Relaxed structures from a DFT study of these cases:
- a 2-atom W cluster on chlorinated monoclinic HfO2(-111), with 2.3 terminal Cl and 6.9 bridging Cl per nm²
- a single W adatom on chlorinated monoclinic HfO2(-111), with 2.3 terminal Cl and 6.9 bridging Cl per nm²
- a 3-atom W cluster on chlorinated monoclinic HfO2(-111), with 2.3 terminal Cl and 6.9 bridging Cl per nm²

They can include metastable forms and reference structures, such as a clean host or a free molecule. Learned potentials proposed many of the starting structures, and made any amorphous part.

A slab (Cl24Hf36O60W), relaxed in r2SCAN+rVV10 with the first 42 atoms held:
121
Lattice="11.8704 0 0 -4.9449 11.0328 0 0 0 29.8" pbc="T T F"
Cl 4.512 2.11 2
Cl -1.093 5.788 2
Cl 5.172 9.465 2
Cl -0.351 2.509 2.469
Cl 5.914 6.186 2.469
Cl 0.309 9.864 2.469
Cl 7.945 3.608 2.684
Cl 2.34 7.286 2.684
Cl -3.266 10.963 2.684
Cl 7.888 0.628 2.99
Cl 2.283 4.305 2.99
Cl -3.322 7.983 2.99
O 10.39 0.468 4.191
Hf 9.594 2.335 4.177
O 4.785 4.146 4.191
Hf 3.989 6.013 4.177
O -0.82 7.824 4.191
Hf -1.616 9.69 4.177
Hf 3.752 2.41 4.281
Hf -1.853 6.087 4.281
Hf 4.412 9.765 4.281
O 4.139 0.48 4.472
O -1.466 4.158 4.472
O 4.8 7.835 4.472
Hf 6.124 0.074 4.666
Hf 0.519 3.752 4.666
Hf 6.784 7.429 4.666
O 1.78 2.051 4.76
O 8.045 5.728 4.76
O 2.44 9.406 4.76
Hf 0.452 0.42 4.874
Hf 6.717 4.098 4.874
Hf 1.112 7.776 4.874
O 5.896 2.092 5.122
O 0.29 5.77 5.122
O 6.556 9.447 5.122
O -0.585 2.196 5.509
O 5.681 5.874 5.509
O 0.076 9.551 5.509
O 8.383 2.891 5.671
O 2.778 6.569 5.671
O -2.828 10.246 5.671
O 3.763 2.94 6.381
O -1.841 6.598 6.399
O 4.422 10.284 6.391
O 6.619 0.175 6.735
O 7.289 7.543 6.746
O 1.019 3.88 6.752
O 0.228 0.278 6.989
O 6.49 3.98 6.981
O 0.888 7.647 6.989
Hf 5.447 2.04 7.286
Hf -0.17 5.697 7.29
Hf 6.111 9.383 7.256
O 4.855 7.772 7.446
O 4.197 0.408 7.451
O -1.409 4.075 7.458
Hf -0.269 2.312 7.638
Hf 5.987 5.994 7.622
Hf 0.383 9.67 7.621
Hf 8.517 3.459 7.684
Hf 2.923 7.168 7.663
Hf -2.678 10.835 7.664
O 4.062 5.388 7.837
O -1.534 9.034 7.842
O 9.678 1.671 7.857
Hf 8.387 0.096 7.963
Hf 2.823 3.745 7.973
Hf -2.781 7.405 7.988
O 1.784 1.822 8.258
O 8.01 5.491 8.308
O 2.413 9.192 8.298
O 7.235 1.918 8.448
O 1.633 5.614 8.515
O -3.974 9.256 8.513
O 4.503 2.869 8.883
O -1.129 6.466 8.921
O 5.16 10.175 8.882
O -0.159 2.753 9.64
O 0.559 10.289 9.649
O 6.131 6.594 9.653
O -2.369 10.934 9.742
O 8.879 3.566 9.756
O 3.246 7.305 9.764
O 8.053 0.05 10.135
O 2.337 3.699 10.129
O -3.227 7.358 10.153
Hf 1.506 1.684 10.391
Hf 7.795 5.346 10.415
Hf 2.191 9.057 10.412
O 0.208 0.029 10.507
O 0.859 7.442 10.516
O 6.472 3.741 10.578
Hf 2.115 5.72 10.565
Hf -3.454 9.374 10.565
Hf 7.751 2.078 10.72
O 4.098 5.313 10.802
O -1.468 8.979 10.807
Hf 5.167 10.67 10.846
Hf 4.471 3.371 10.986
Hf -1.135 7.046 11.014
O 3.438 1.641 11.077
Hf 4.894 7.123 11.148
Hf -0.701 10.826 11.13
O 9.784 1.589 11.163
Hf -1.374 3.548 11.192
O 4.086 9.015 11.234
O -2.274 5.347 11.318
Cl 6.638 8.825 12.239
Cl 5.872 1.502 12.3
Cl 0.361 5.187 12.262
Cl 0.499 2.208 12.613
Cl 6.564 5.859 12.615
Cl 1.023 9.572 12.608
Cl 2.976 6.915 12.832
Cl -2.599 10.59 12.812
W 9.135 2.241 13.076
Cl 3.729 3.693 13.277
Cl -1.734 7.425 13.336
Cl 4.691 11.007 13.511
Cl 8.025 3.577 14.406

A slab (Cl24Hf36O60W, net moment 2 μB), relaxed in r2SCAN+rVV10 with the first 42 atoms held:
121
Lattice="11.8704 0 0 -4.9449 11.0328 0 0 0 29.8" pbc="T T F"
Cl 4.512 2.11 2
Cl -1.093 5.788 2
Cl 5.172 9.465 2
Cl -0.351 2.509 2.469
Cl 5.914 6.186 2.469
Cl 0.309 9.864 2.469
Cl 7.945 3.608 2.684
Cl 2.34 7.286 2.684
Cl -3.266 10.963 2.684
Cl 7.888 0.628 2.99
Cl 2.283 4.305 2.99
Cl -3.322 7.983 2.99
O 10.39 0.468 4.191
Hf 9.594 2.335 4.177
O 4.785 4.146 4.191
Hf 3.989 6.013 4.177
O -0.82 7.824 4.191
Hf -1.616 9.69 4.177
Hf 3.752 2.41 4.281
Hf -1.853 6.087 4.281
Hf 4.412 9.765 4.281
O 4.139 0.48 4.472
O -1.466 4.158 4.472
O 4.8 7.835 4.472
Hf 6.124 0.074 4.666
Hf 0.519 3.752 4.666
Hf 6.784 7.429 4.666
O 1.78 2.051 4.76
O 8.045 5.728 4.76
O 2.44 9.406 4.76
Hf 0.452 0.42 4.874
Hf 6.717 4.098 4.874
Hf 1.112 7.776 4.874
O 5.896 2.092 5.122
O 0.29 5.77 5.122
O 6.556 9.447 5.122
O -0.585 2.196 5.509
O 5.681 5.874 5.509
O 0.076 9.551 5.509
O 8.383 2.891 5.671
O 2.778 6.569 5.671
O -2.828 10.246 5.671
O 3.767 2.926 6.39
O -1.844 6.618 6.378
O 4.424 10.277 6.398
O 6.626 0.191 6.749
O 1.012 3.855 6.736
O 7.283 7.556 6.754
O 0.229 0.289 6.989
O 6.495 3.956 6.991
O 0.888 7.659 6.98
Hf 5.453 2.028 7.265
Hf -0.166 5.72 7.279
Hf 6.097 9.38 7.29
O 4.195 0.417 7.447
O -1.409 4.085 7.448
O 4.862 7.754 7.455
Hf -0.279 2.314 7.619
Hf 5.996 5.987 7.642
Hf 0.382 9.672 7.626
Hf 8.533 3.478 7.669
Hf 2.921 7.15 7.671
Hf -2.68 10.84 7.664
O 9.674 1.681 7.844
O -1.543 9.06 7.839
O 4.068 5.352 7.854
Hf 8.428 0.05 7.992
Hf 2.791 3.762 7.956
Hf -2.786 7.419 7.975
O 1.75 1.831 8.293
O 8.046 5.498 8.266
O 2.406 9.174 8.305
O 1.633 5.602 8.439
O 7.237 1.901 8.519
O -3.972 9.284 8.518
O 4.504 2.837 8.887
O -1.111 6.536 8.876
O 5.143 10.16 8.916
O -0.108 2.929 9.648
O 6.102 6.414 9.652
O 3.278 7.254 9.748
O 0.529 10.278 9.653
O 8.837 3.58 9.751
O -2.364 10.977 9.761
O 2.422 3.712 10.122
O -3.26 7.37 10.137
O 7.983 0.001 10.16
Hf 1.535 1.698 10.407
Hf 7.785 5.359 10.404
Hf 2.195 9.022 10.422
O 0.197 0.084 10.512
O 6.469 3.708 10.52
O 0.847 7.431 10.493
Hf 7.748 2.018 10.578
Hf 2.114 5.753 10.611
Hf -3.492 9.399 10.569
O 9.737 1.625 10.805
O -1.51 8.994 10.8
Hf 4.501 3.339 10.874
Hf -1.128 7.058 10.982
Hf 5.132 10.721 11.016
Hf -1.354 3.46 11.139
O -2.134 5.311 11.09
O 4.102 5.281 11.132
Hf -0.705 10.802 11.147
O 3.436 1.658 11.205
Hf 4.889 7.2 11.205
O 4.014 9.014 11.297
Cl 5.967 1.471 12.266
Cl 0.356 5.204 12.309
Cl 6.626 8.86 12.268
Cl 0.363 2.226 12.609
Cl 6.754 5.898 12.61
Cl 0.968 9.512 12.612
Cl 8.604 3.241 12.813
Cl -2.627 10.598 12.828
W 3.393 5.981 13.111
Cl 9.465 0.068 13.33
Cl -1.85 7.361 13.276
Cl 3.857 3.648 13.468
Cl 2.906 7.51 14.654

A slab (Cl24Hf36O60W), relaxed in r2SCAN+rVV10 with the first 42 atoms held:
121
Lattice="11.8704 0 0 -4.9449 11.0328 0 0 0 29.8" pbc="T T F"
Cl 4.512 2.11 2
Cl -1.093 5.788 2
Cl 5.172 9.465 2
Cl -0.351 2.509 2.469
Cl 5.914 6.186 2.469
Cl 0.309 9.864 2.469
Cl 7.945 3.608 2.684
Cl 2.34 7.286 2.684
Cl -3.266 10.963 2.684
Cl 7.888 0.628 2.99
Cl 2.283 4.305 2.99
Cl -3.322 7.983 2.99
O 10.39 0.468 4.191
Hf 9.594 2.335 4.177
O 4.785 4.146 4.191
Hf 3.989 6.013 4.177
O -0.82 7.824 4.191
Hf -1.616 9.69 4.177
Hf 3.752 2.41 4.281
Hf -1.853 6.087 4.281
Hf 4.412 9.765 4.281
O 4.139 0.48 4.472
O -1.466 4.158 4.472
O 4.8 7.835 4.472
Hf 6.124 0.074 4.666
Hf 0.519 3.752 4.666
Hf 6.784 7.429 4.666
O 1.78 2.051 4.76
O 8.045 5.728 4.76
O 2.44 9.406 4.76
Hf 0.452 0.42 4.874
Hf 6.717 4.098 4.874
Hf 1.112 7.776 4.874
O 5.896 2.092 5.122
O 0.29 5.77 5.122
O 6.556 9.447 5.122
O -0.585 2.196 5.509
O 5.681 5.874 5.509
O 0.076 9.551 5.509
O 8.383 2.891 5.671
O 2.778 6.569 5.671
O -2.828 10.246 5.671
O 3.763 2.922 6.389
O -1.841 6.591 6.392
O 4.411 10.287 6.376
O 7.285 7.524 6.736
O 6.618 0.199 6.752
O 1.023 3.869 6.759
O 0.22 0.3 6.981
O 6.5 3.963 6.983
O 0.891 7.649 6.988
Hf 5.434 2.035 7.282
Hf -0.163 5.72 7.295
Hf 6.112 9.369 7.251
O 4.853 7.771 7.449
O 4.197 0.407 7.478
O -1.401 4.079 7.472
Hf -0.263 2.314 7.627
Hf 5.996 5.983 7.618
Hf 8.539 3.468 7.663
Hf 2.921 7.17 7.665
Hf 0.369 9.675 7.657
Hf -2.696 10.825 7.675
O 4.062 5.383 7.818
O -1.546 9.037 7.842
O 9.674 1.683 7.853
Hf 8.402 0.064 7.952
Hf 2.832 3.752 7.982
Hf -2.779 7.418 7.984
O 1.769 1.818 8.287
O 8.047 5.47 8.291
O 2.394 9.198 8.301
O -4.011 9.279 8.445
O 7.235 1.922 8.527
O 1.649 5.605 8.524
O 4.521 2.864 8.883
O -1.088 6.531 8.89
O 5.157 10.203 8.859
O 6.154 6.535 9.601
O -0.142 2.82 9.688
O 0.45 10.152 9.73
O -2.385 10.878 9.736
O 8.885 3.552 9.774
O 3.244 7.324 9.758
O 2.4 3.685 10.139
O -3.203 7.332 10.118
O 3.027 11.031 10.125
Hf 1.61 1.657 10.404
Hf 7.83 5.375 10.391
Hf 2.149 9.042 10.446
Hf 7.736 2.024 10.582
O 6.506 3.775 10.579
Hf 2.17 5.71 10.581
O 0.856 7.387 10.571
Hf -3.595 9.347 10.583
O 0.185 0.12 10.698
O 4.167 5.328 10.788
Hf 5.135 10.64 10.862
O 9.684 1.573 11.03
Hf 4.524 3.386 10.984
Hf -1.122 7.054 11.041
O 3.485 1.631 11.127
O -2.128 5.298 11.141
Hf 4.937 7.201 11.094
Hf -1.371 3.421 11.155
O -1.66 8.961 11.157
O 4.061 9.012 11.304
Hf -0.822 10.758 11.277
Cl 6.014 1.442 12.243
Cl 0.443 4.969 12.213
Cl 6.759 6.316 12.559
Cl 1.071 9.524 12.649
Cl 0.592 2.112 12.732
Cl 3.01 6.853 12.808
Cl 8.579 3.31 12.873
W -4.173 10.68 12.883
Cl 3.96 3.704 13.305
Cl -1.418 7.148 13.431
Cl 5.309 10.803 13.389
Cl -1.843 10.963 13.6
Cl 7.755 9.001 14.38

A slab (Cl24Hf36O60W), relaxed in PBEsol with the first 42 atoms held:
121
Lattice="11.8704 0 0 -4.9449 11.0328 0 0 0 29.8" pbc="T T F"
Cl 4.512 2.11 2
Cl -1.093 5.788 2
Cl 5.172 9.465 2
Cl -0.351 2.509 2.469
Cl 5.914 6.186 2.469
Cl 0.309 9.864 2.469
Cl 7.945 3.608 2.684
Cl 2.34 7.286 2.684
Cl -3.266 10.963 2.684
Cl 7.888 0.628 2.99
Cl 2.283 4.305 2.99
Cl -3.322 7.983 2.99
O 10.39 0.468 4.191
Hf 9.594 2.335 4.177
O 4.785 4.146 4.191
Hf 3.989 6.013 4.177
O -0.82 7.824 4.191
Hf -1.616 9.69 4.177
Hf 3.752 2.41 4.281
Hf -1.853 6.087 4.281
Hf 4.412 9.765 4.281
O 4.139 0.48 4.472
O -1.466 4.158 4.472
O 4.8 7.835 4.472
Hf 6.124 0.074 4.666
Hf 0.519 3.752 4.666
Hf 6.784 7.429 4.666
O 1.78 2.051 4.76
O 8.045 5.728 4.76
O 2.44 9.406 4.76
Hf 0.452 0.42 4.874
Hf 6.717 4.098 4.874
Hf 1.112 7.776 4.874
O 5.896 2.092 5.122
O 0.29 5.77 5.122
O 6.556 9.447 5.122
O -0.585 2.196 5.509
O 5.681 5.874 5.509
O 0.076 9.551 5.509
O 8.383 2.891 5.671
O 2.778 6.569 5.671
O -2.828 10.246 5.671
O 3.763 2.918 6.389
O -1.842 6.585 6.392
O 4.41 10.284 6.381
O 7.282 7.521 6.737
O 6.617 0.195 6.756
O 1.02 3.867 6.76
O 0.219 0.299 6.978
O 6.501 3.963 6.981
O 0.891 7.648 6.986
Hf 6.106 9.362 7.247
Hf 5.429 2.029 7.278
Hf -0.168 5.713 7.29
O 4.196 0.402 7.474
O -1.405 4.074 7.473
O 4.85 7.765 7.452
Hf -0.261 2.313 7.628
Hf 5.999 5.984 7.622
Hf 8.533 3.461 7.663
Hf 2.914 7.163 7.664
Hf 0.372 9.675 7.66
Hf -2.702 10.824 7.67
O 4.062 5.38 7.819
O -1.548 9.034 7.838
O 9.672 1.679 7.852
Hf 8.404 0.062 7.959
Hf 2.834 3.75 7.984
Hf -2.775 7.414 7.985
O 1.766 1.813 8.285
O 8.04 5.465 8.298
O 2.394 9.192 8.304
O -4.011 9.275 8.437
O 7.237 1.92 8.525
O 1.648 5.603 8.519
O 4.516 2.854 8.881
O -1.087 6.53 8.889
O 5.159 10.193 8.866
O 6.149 6.541 9.609
O -0.15 2.809 9.683
O 0.447 10.134 9.725
O -2.363 10.878 9.729
O 8.889 3.551 9.774
O 3.239 7.318 9.759
O 2.398 3.682 10.134
O -3.204 7.325 10.118
O 3.024 11.029 10.129
Hf 1.603 1.653 10.405
Hf 7.827 5.364 10.397
Hf 2.146 9.032 10.446
Hf 7.735 2.022 10.581
O 6.498 3.769 10.567
Hf 2.163 5.702 10.576
O 0.851 7.377 10.58
Hf -3.573 9.341 10.552
O 0.191 0.104 10.671
O 4.157 5.324 10.794
Hf 5.133 10.643 10.868
Hf 4.519 3.381 10.983
Hf -1.124 7.052 11.045
O 3.47 1.637 11.149
O 9.679 1.571 11.057
Hf 4.925 7.188 11.101
Hf -1.373 3.419 11.152
O -2.132 5.3 11.158
O -1.67 8.96 11.175
O 4.063 9.003 11.302
Hf -0.828 10.764 11.264
Cl 5.998 1.442 12.225
Cl 0.446 4.942 12.209
Cl 6.742 6.301 12.554
Cl 1.057 9.541 12.636
Cl 0.54 2.084 12.708
Cl 8.531 3.325 12.831
Cl 2.989 6.847 12.793
W -4.219 10.672 12.81
Cl 3.991 3.717 13.301
Cl -1.352 7.145 13.43
Cl 5.304 10.816 13.382
Cl -1.917 10.94 13.555
Cl 7.741 8.969 14.271

A slab (Cl24Hf36O60W), relaxed in rev-vdW-DF2 with the first 42 atoms held:
121
Lattice="11.8704 0 0 -4.9449 11.0328 0 0 0 29.8" pbc="T T F"
Cl 4.512 2.11 2
Cl -1.093 5.788 2
Cl 5.172 9.465 2
Cl -0.351 2.509 2.469
Cl 5.914 6.186 2.469
Cl 0.309 9.864 2.469
Cl 7.945 3.608 2.684
Cl 2.34 7.286 2.684
Cl -3.266 10.963 2.684
Cl 7.888 0.628 2.99
Cl 2.283 4.305 2.99
Cl -3.322 7.983 2.99
O 10.39 0.468 4.191
Hf 9.594 2.335 4.177
O 4.785 4.146 4.191
Hf 3.989 6.013 4.177
O -0.82 7.824 4.191
Hf -1.616 9.69 4.177
Hf 3.752 2.41 4.281
Hf -1.853 6.087 4.281
Hf 4.412 9.765 4.281
O 4.139 0.48 4.472
O -1.466 4.158 4.472
O 4.8 7.835 4.472
Hf 6.124 0.074 4.666
Hf 0.519 3.752 4.666
Hf 6.784 7.429 4.666
O 1.78 2.051 4.76
O 8.045 5.728 4.76
O 2.44 9.406 4.76
Hf 0.452 0.42 4.874
Hf 6.717 4.098 4.874
Hf 1.112 7.776 4.874
O 5.896 2.092 5.122
O 0.29 5.77 5.122
O 6.556 9.447 5.122
O -0.585 2.196 5.509
O 5.681 5.874 5.509
O 0.076 9.551 5.509
O 8.383 2.891 5.671
O 2.778 6.569 5.671
O -2.828 10.246 5.671
O 3.76 2.926 6.409
O -1.845 6.594 6.41
O 4.408 10.292 6.395
O 6.62 0.199 6.77
O 1.025 3.87 6.777
O 7.287 7.525 6.75
O 0.217 0.299 6.997
O 6.497 3.962 6.999
O 0.887 7.647 7.004
Hf 5.429 2.035 7.304
Hf -0.168 5.719 7.318
Hf 6.108 9.368 7.269
O 4.19 0.404 7.489
O -1.41 4.077 7.483
O 4.845 7.769 7.459
Hf -0.261 2.315 7.65
Hf 5.998 5.985 7.641
Hf 8.531 3.46 7.684
Hf 2.912 7.163 7.688
Hf 0.371 9.675 7.681
Hf -2.704 10.819 7.696
O 4.062 5.377 7.848
O 9.674 1.677 7.881
O -1.547 9.032 7.869
Hf 8.401 0.057 7.983
Hf 2.832 3.745 8.016
Hf -2.779 7.411 8.015
O 1.766 1.812 8.319
O 8.041 5.464 8.324
O 2.392 9.192 8.332
O -4.019 9.274 8.479
O 7.23 1.919 8.564
O 1.642 5.601 8.562
O 4.517 2.843 8.928
O -1.092 6.513 8.933
O 5.157 10.184 8.904
O 6.144 6.545 9.638
O -0.149 2.823 9.721
O 8.889 3.553 9.813
O 3.245 7.323 9.798
O 0.44 10.145 9.765
O -2.372 10.879 9.775
O 2.395 3.679 10.191
O -3.206 7.326 10.167
O 3.017 11.024 10.172
Hf 1.602 1.653 10.449
Hf 7.822 5.369 10.435
Hf 2.14 9.037 10.493
Hf 7.731 2.018 10.629
O 6.499 3.768 10.63
Hf 2.162 5.705 10.629
O 0.845 7.38 10.63
Hf -3.595 9.342 10.621
O 0.183 0.114 10.738
O 4.164 5.323 10.843
Hf 5.128 10.632 10.918
O 9.683 1.568 11.086
Hf 4.517 3.379 11.055
Hf -1.13 7.048 11.115
O 3.467 1.63 11.221
Hf -1.37 3.419 11.214
O -2.144 5.295 11.223
Hf 4.936 7.198 11.16
O -1.675 8.959 11.241
Hf -0.82 10.758 11.332
O 4.048 9.003 11.377
Cl 6.02 1.431 12.312
Cl 0.451 4.951 12.29
Cl 6.757 6.297 12.62
Cl 1.069 9.516 12.711
Cl 0.573 2.091 12.792
Cl 8.58 3.29 12.943
Cl 3.004 6.837 12.876
W -4.222 10.656 12.921
Cl 4.003 3.707 13.389
Cl -1.388 7.147 13.514
Cl 5.268 10.806 13.461
Cl -1.891 10.918 13.658
Cl 7.709 8.969 14.415

A slab (Cl24Hf36O60W2), relaxed in r2SCAN+rVV10 with the first 42 atoms held:
122
Lattice="11.8704 0 0 -4.9449 11.0328 0 0 0 29.8" pbc="T T F"
Cl 4.512 2.11 2
Cl -1.093 5.788 2
Cl 5.172 9.465 2
Cl -0.351 2.509 2.469
Cl 5.914 6.186 2.469
Cl 0.309 9.864 2.469
Cl 7.945 3.608 2.684
Cl 2.34 7.286 2.684
Cl -3.266 10.963 2.684
Cl 7.888 0.628 2.99
Cl 2.283 4.305 2.99
Cl -3.322 7.983 2.99
O 10.39 0.468 4.191
Hf 9.594 2.335 4.177
O 4.785 4.146 4.191
Hf 3.989 6.013 4.177
O -0.82 7.824 4.191
Hf -1.616 9.69 4.177
Hf 3.752 2.41 4.281
Hf -1.853 6.087 4.281
Hf 4.412 9.765 4.281
O 4.139 0.48 4.472
O -1.466 4.158 4.472
O 4.8 7.835 4.472
Hf 6.124 0.074 4.666
Hf 0.519 3.752 4.666
Hf 6.784 7.429 4.666
O 1.78 2.051 4.76
O 8.045 5.728 4.76
O 2.44 9.406 4.76
Hf 0.452 0.42 4.874
Hf 6.717 4.098 4.874
Hf 1.112 7.776 4.874
O 5.896 2.092 5.122
O 0.29 5.77 5.122
O 6.556 9.447 5.122
O -0.585 2.196 5.509
O 5.681 5.874 5.509
O 0.076 9.551 5.509
O 8.383 2.891 5.671
O 2.778 6.569 5.671
O -2.828 10.246 5.671
O 3.768 2.914 6.374
O -1.858 6.603 6.382
O 4.424 10.278 6.382
O 6.637 0.189 6.746
O 1.005 3.867 6.733
O 7.273 7.546 6.747
O 0.22 0.29 6.978
O 6.492 3.96 6.982
O 0.893 7.647 6.994
Hf 5.462 2.01 7.237
Hf -0.172 5.712 7.27
Hf 6.116 9.381 7.267
O 4.216 0.408 7.464
O -1.404 4.085 7.471
O 4.862 7.754 7.499
Hf -0.277 2.299 7.639
Hf 5.979 5.982 7.641
Hf 8.53 3.488 7.67
Hf 2.918 7.136 7.697
Hf 0.391 9.663 7.664
Hf -2.682 10.839 7.675
O 9.66 1.695 7.837
O -1.542 9.052 7.81
Hf 2.759 3.749 7.927
O 4.065 5.338 7.856
Hf 8.418 0.059 7.959
Hf -2.811 7.458 7.958
O 1.767 1.817 8.256
O 8 5.506 8.294
O 2.488 9.147 8.297
O 7.255 1.924 8.514
O 1.604 5.593 8.485
O -3.982 9.305 8.497
O 4.487 2.82 8.835
O -1.14 6.547 8.858
O 5.188 10.235 8.86
O 0.587 10.147 9.643
O -0.121 2.768 9.673
O 6.043 6.466 9.715
O 8.927 3.65 9.78
O 3.206 7.136 9.82
O -2.346 10.998 9.762
O 2.368 3.663 10.044
O -3.262 7.332 10.101
O 8 0.031 10.156
Hf 1.563 1.682 10.43
O 6.51 3.735 10.398
Hf 7.799 5.383 10.421
Hf 2.166 9.01 10.427
Hf 7.802 2.062 10.576
Hf 1.961 5.648 10.638
O 0.861 7.409 10.593
Hf -3.403 9.352 10.63
O 0.198 0.018 10.69
Hf 4.526 3.324 10.738
O -1.426 8.948 10.718
O 9.773 1.647 10.877
Hf -1.113 6.993 10.86
Hf 5.085 10.707 10.875
O 4.128 8.946 11.124
Hf -1.297 3.554 11.163
O 3.96 5.147 11.176
Hf 4.807 7.025 11.225
Hf -0.747 10.865 11.226
O 3.415 1.757 11.322
O -2.238 5.379 11.332
Cl 5.963 1.658 12.249
Cl 6.723 8.56 12.34
Cl 0.314 5.227 12.58
Cl 6.51 5.65 12.648
Cl 1.167 9.675 12.611
Cl 0.576 2.255 12.775
W -4.329 10.834 12.814
Cl 8.677 3.188 12.869
Cl 2.969 6.97 12.964
Cl -2.011 7.829 13.323
Cl 4.885 10.978 13.344
W -2.165 10.254 13.538
Cl 3.688 0.989 14.679
Cl -4.309 10.399 15.207

A slab (Cl24Hf36O60W2), relaxed in PBEsol with the first 42 atoms held:
122
Lattice="11.8704 0 0 -4.9449 11.0328 0 0 0 29.8" pbc="T T F"
Cl 4.512 2.11 2
Cl -1.093 5.788 2
Cl 5.172 9.465 2
Cl -0.351 2.509 2.469
Cl 5.914 6.186 2.469
Cl 0.309 9.864 2.469
Cl 7.945 3.608 2.684
Cl 2.34 7.286 2.684
Cl -3.266 10.963 2.684
Cl 7.888 0.628 2.99
Cl 2.283 4.305 2.99
Cl -3.322 7.983 2.99
O 10.39 0.468 4.191
Hf 9.594 2.335 4.177
O 4.785 4.146 4.191
Hf 3.989 6.013 4.177
O -0.82 7.824 4.191
Hf -1.616 9.69 4.177
Hf 3.752 2.41 4.281
Hf -1.853 6.087 4.281
Hf 4.412 9.765 4.281
O 4.139 0.48 4.472
O -1.466 4.158 4.472
O 4.8 7.835 4.472
Hf 6.124 0.074 4.666
Hf 0.519 3.752 4.666
Hf 6.784 7.429 4.666
O 1.78 2.051 4.76
O 8.045 5.728 4.76
O 2.44 9.406 4.76
Hf 0.452 0.42 4.874
Hf 6.717 4.098 4.874
Hf 1.112 7.776 4.874
O 5.896 2.092 5.122
O 0.29 5.77 5.122
O 6.556 9.447 5.122
O -0.585 2.196 5.509
O 5.681 5.874 5.509
O 0.076 9.551 5.509
O 8.383 2.891 5.671
O 2.778 6.569 5.671
O -2.828 10.246 5.671
O 3.765 2.911 6.376
O -1.857 6.595 6.382
O 4.422 10.275 6.386
O 6.633 0.187 6.748
O 1.002 3.866 6.736
O 7.27 7.543 6.748
O 0.219 0.288 6.978
O 6.491 3.957 6.98
O 0.891 7.644 6.992
Hf 5.457 2.003 7.23
Hf -0.172 5.703 7.262
Hf 6.11 9.376 7.263
O 4.212 0.404 7.469
O -1.408 4.078 7.476
O 4.858 7.75 7.493
Hf -0.276 2.299 7.643
Hf 5.978 5.983 7.639
Hf 8.524 3.478 7.668
Hf 2.91 7.134 7.693
Hf 0.391 9.665 7.671
Hf -2.69 10.835 7.678
O 9.66 1.689 7.84
O -1.544 9.048 7.809
Hf 2.758 3.751 7.931
O 4.062 5.339 7.852
Hf 8.415 0.053 7.966
Hf -2.81 7.454 7.954
O 1.762 1.816 8.262
O 7.996 5.497 8.295
O 2.479 9.146 8.298
O 7.251 1.92 8.514
O 1.606 5.593 8.489
O -3.981 9.299 8.495
O 4.488 2.823 8.829
O -1.141 6.537 8.851
O 5.175 10.216 8.865
O -0.129 2.772 9.683
O 6.041 6.467 9.71
O 0.571 10.142 9.654
O 8.92 3.637 9.782
O 3.221 7.15 9.813
O -2.343 10.992 9.763
O 2.373 3.666 10.051
O -3.261 7.323 10.094
O 7.992 0.019 10.158
Hf 1.551 1.675 10.437
O 6.504 3.728 10.425
Hf 7.793 5.37 10.415
Hf 2.148 9.005 10.431
Hf 7.793 2.05 10.576
Hf 1.996 5.658 10.641
O 0.86 7.397 10.593
Hf -3.397 9.339 10.616
Hf 4.516 3.307 10.731
O -1.421 8.938 10.723
O -4.753 11.023 10.663
Hf -1.122 6.977 10.841
O 9.764 1.629 10.893
Hf 5.082 10.687 10.879
Hf -1.317 3.531 11.17
O 3.987 5.147 11.172
Hf 4.814 7.033 11.219
O 4.105 8.947 11.176
Hf -0.767 10.858 11.245
O 3.401 1.752 11.335
O -2.249 5.368 11.336
Cl 5.947 1.637 12.24
Cl 6.74 8.609 12.345
Cl 0.291 5.216 12.518
Cl 6.529 5.714 12.637
Cl 1.133 9.661 12.61
Cl 0.568 2.279 12.765
W -4.362 10.886 12.773
Cl 8.631 3.177 12.851
Cl 2.914 6.93 12.917
Cl -2.093 7.841 13.298
Cl 4.963 10.995 13.367
W -2.21 10.211 13.539
Cl 3.783 0.865 14.666
Cl -4.235 10.702 15.191
